Relaxed surfaces of Pr4Ni25 (P63/mmc)

Miller indices refer to the conventional cell with roughly a = 4.9 Å, c = 36.4 Å. A slab's termination, or an adsorbate's site, needn't be the most stable one. Unless it was free, the lattice is the bulk crystal's, which may come from another functional.

A (0001) slab with C added as an adsorbate (1 C, 50 Ni and 8 Pr atoms, net moment 17.5 μB), relaxed in RPBE with the first 51 atoms held:
59
Lattice="5.0227 0 0 -2.5113 4.3497 0 0 0 51.3304" pbc="T T F"
Ni 0 2.9 6.534
Ni 1.255 0.724 7.032
Ni 3.768 0.724 7.032
Ni 2.511 2.901 7.032
Ni 0 0 9.048
Ni 2.511 1.45 9.048
Pr 0 2.9 9.231
Ni 1.255 0.725 11.08
Ni 3.767 0.725 11.08
Ni 2.511 2.9 11.08
Ni 0 0 13.096
Ni 2.511 1.45 13.096
Pr 0 2.9 13.115
Ni 1.255 0.725 15.112
Ni 3.767 0.725 15.112
Ni 2.511 2.9 15.112
Ni 0 0 17.129
Ni 2.511 1.45 17.128
Pr 0 2.9 17.093
Ni 1.256 0.725 19.142
Ni 3.766 0.725 19.142
Ni 2.511 2.899 19.142
Pr 0 2.9 20.959
Ni 0 0 21.174
Ni 2.511 1.45 21.189
Ni 1.23 0.71 23.236
Ni 3.793 0.71 23.236
Ni 2.511 2.93 23.236
Ni 0 2.9 23.695
Ni 2.511 1.45 25.135
Ni 0 1.42 25.594
Ni -1.282 3.64 25.594
Ni 1.282 3.64 25.594
Ni 0 2.9 27.642
Ni 0 0 27.656
Pr 2.511 1.45 27.871
Ni 0 1.451 29.689
Ni -1.255 3.624 29.689
Ni 1.255 3.624 29.689
Ni 0 0 31.701
Pr 2.511 1.45 31.738
Ni 0 2.9 31.702
Ni 0 1.45 33.719
Ni -1.256 3.625 33.719
Ni 1.256 3.625 33.719
Ni 0 0 35.735
Pr 2.511 1.45 35.715
Ni 0 2.9 35.735
Ni 0 1.45 37.75
Ni -1.256 3.625 37.75
Ni 1.256 3.625 37.75
Pr 2.514 1.447 39.686
Ni 4.942 0.056 39.762
Ni 0.089 2.859 39.766
Ni -1.208 3.736 41.632
Ni -0.355 1.424 41.88
Ni 1.411 3.28 41.909
C 3.009 2.333 42.319
Ni 2.415 0.839 42.949

A (0001) slab (50 Ni and 8 Pr atoms, net moment 19.7 μB), relaxed in RPBE with the first 51 atoms held:
58
Lattice="5.0227 0 0 -2.5113 4.3497 0 0 0 51.3304" pbc="T T F"
Ni 0 2.9 6.534
Ni 1.255 0.724 7.032
Ni 3.768 0.724 7.032
Ni 2.511 2.901 7.032
Ni 0 0 9.048
Ni 2.511 1.45 9.048
Pr 0 2.9 9.231
Ni 1.255 0.725 11.08
Ni 3.767 0.725 11.08
Ni 2.511 2.9 11.08
Ni 0 0 13.096
Ni 2.511 1.45 13.096
Pr 0 2.9 13.115
Ni 1.255 0.725 15.112
Ni 3.767 0.725 15.112
Ni 2.511 2.9 15.112
Ni 0 0 17.129
Ni 2.511 1.45 17.128
Pr 0 2.9 17.093
Ni 1.256 0.725 19.142
Ni 3.766 0.725 19.142
Ni 2.511 2.899 19.142
Pr 0 2.9 20.959
Ni 0 0 21.174
Ni 2.511 1.45 21.189
Ni 1.23 0.71 23.236
Ni 3.793 0.71 23.236
Ni 2.511 2.93 23.236
Ni 0 2.9 23.695
Ni 2.511 1.45 25.135
Ni 0 1.42 25.594
Ni -1.282 3.64 25.594
Ni 1.282 3.64 25.594
Ni 0 2.9 27.642
Ni 0 0 27.656
Pr 2.511 1.45 27.871
Ni 0 1.451 29.689
Ni -1.255 3.624 29.689
Ni 1.255 3.624 29.689
Ni 0 0 31.701
Pr 2.511 1.45 31.738
Ni 0 2.9 31.702
Ni 0 1.45 33.719
Ni -1.256 3.625 33.719
Ni 1.256 3.625 33.719
Ni 0 0 35.735
Pr 2.511 1.45 35.715
Ni 0 2.9 35.735
Ni 0 1.45 37.75
Ni -1.256 3.625 37.75
Ni 1.256 3.625 37.75
Pr 2.509 1.44 39.605
Ni -0.003 2.89 39.783
Ni 2.509 4.339 39.783
Ni -0.007 1.427 41.795
Ni -1.263 3.599 41.796
Ni 1.25 3.6 41.795
Ni 2.504 1.421 42.301

A (0001) slab with O added as an adsorbate (50 Ni, 1 O and 8 Pr atoms, net moment 19.6 μB), relaxed in RPBE with the first 51 atoms held:
59
Lattice="5.0227 0 0 -2.5113 4.3497 0 0 0 51.3304" pbc="T T F"
Ni 0 2.9 6.534
Ni 1.255 0.724 7.032
Ni 3.768 0.724 7.032
Ni 2.511 2.901 7.032
Ni 0 0 9.048
Ni 2.511 1.45 9.048
Pr 0 2.9 9.231
Ni 1.255 0.725 11.08
Ni 3.767 0.725 11.08
Ni 2.511 2.9 11.08
Ni 0 0 13.096
Ni 2.511 1.45 13.096
Pr 0 2.9 13.115
Ni 1.255 0.725 15.112
Ni 3.767 0.725 15.112
Ni 2.511 2.9 15.112
Ni 0 0 17.129
Ni 2.511 1.45 17.128
Pr 0 2.9 17.093
Ni 1.256 0.725 19.142
Ni 3.766 0.725 19.142
Ni 2.511 2.899 19.142
Pr 0 2.9 20.959
Ni 0 0 21.174
Ni 2.511 1.45 21.189
Ni 1.23 0.71 23.236
Ni 3.793 0.71 23.236
Ni 2.511 2.93 23.236
Ni 0 2.9 23.695
Ni 2.511 1.45 25.135
Ni 0 1.42 25.594
Ni -1.282 3.64 25.594
Ni 1.282 3.64 25.594
Ni 0 2.9 27.642
Ni 0 0 27.656
Pr 2.511 1.45 27.871
Ni 0 1.451 29.689
Ni -1.255 3.624 29.689
Ni 1.255 3.624 29.689
Ni 0 0 31.701
Pr 2.511 1.45 31.738
Ni 0 2.9 31.702
Ni 0 1.45 33.719
Ni -1.256 3.625 33.719
Ni 1.256 3.625 33.719
Ni 0 0 35.735
Pr 2.511 1.45 35.715
Ni 0 2.9 35.735
Ni 0 1.45 37.75
Ni -1.256 3.625 37.75
Ni 1.256 3.625 37.75
Pr 2.508 1.448 39.613
Ni 0.033 0.019 39.785
Ni -0.018 2.89 39.76
Ni 1.226 3.608 41.726
Ni -0.009 1.402 41.884
Ni -1.302 3.642 41.884
Ni 2.404 1.388 42.399
O -1.151 2.235 43.067

A (0001) slab with O added as an adsorbate (50 Ni, 1 O and 8 Pr atoms, net moment 19.4 μB), relaxed in RPBE with the first 51 atoms held:
59
Lattice="5.0227 0 0 -2.5113 4.3497 0 0 0 51.3304" pbc="T T F"
Ni 0 2.9 6.534
Ni 1.255 0.724 7.032
Ni 3.768 0.724 7.032
Ni 2.511 2.901 7.032
Ni 0 0 9.048
Ni 2.511 1.45 9.048
Pr 0 2.9 9.231
Ni 1.255 0.725 11.08
Ni 3.767 0.725 11.08
Ni 2.511 2.9 11.08
Ni 0 0 13.096
Ni 2.511 1.45 13.096
Pr 0 2.9 13.115
Ni 1.255 0.725 15.112
Ni 3.767 0.725 15.112
Ni 2.511 2.9 15.112
Ni 0 0 17.129
Ni 2.511 1.45 17.128
Pr 0 2.9 17.093
Ni 1.256 0.725 19.142
Ni 3.766 0.725 19.142
Ni 2.511 2.899 19.142
Pr 0 2.9 20.959
Ni 0 0 21.174
Ni 2.511 1.45 21.189
Ni 1.23 0.71 23.236
Ni 3.793 0.71 23.236
Ni 2.511 2.93 23.236
Ni 0 2.9 23.695
Ni 2.511 1.45 25.135
Ni 0 1.42 25.594
Ni -1.282 3.64 25.594
Ni 1.282 3.64 25.594
Ni 0 2.9 27.642
Ni 0 0 27.656
Pr 2.511 1.45 27.871
Ni 0 1.451 29.689
Ni -1.255 3.624 29.689
Ni 1.255 3.624 29.689
Ni 0 0 31.701
Pr 2.511 1.45 31.738
Ni 0 2.9 31.702
Ni 0 1.45 33.719
Ni -1.256 3.625 33.719
Ni 1.256 3.625 33.719
Ni 0 0 35.735
Pr 2.511 1.45 35.715
Ni 0 2.9 35.735
Ni 0 1.45 37.75
Ni -1.256 3.625 37.75
Ni 1.256 3.625 37.75
Pr 2.511 1.45 39.649
Ni 0 2.9 39.737
Ni 0 0 39.794
Ni 0 1.409 41.858
Ni -1.291 3.645 41.858
Ni 1.291 3.645 41.858
Ni 2.511 1.45 42.358
O 0 2.9 42.954
